Relaxed crystal structures

Sc3Fe4Ge4 (Immm), relaxed in r2SCAN:
{"group": "Immm", "cell": {"a": 4.028, "b": 6.714, "c": 12.929}, "sites": [["Sc", "2a", 0, 0, 0], ["Sc", "4j", 0.5, 0, 0.375], ["Fe", "8l", 0, 0.3198, 0.6764], ["Ge", "4h", 0, 0.1966, 0.5], ["Ge", "4i", 0, 0, 0.2249]]}
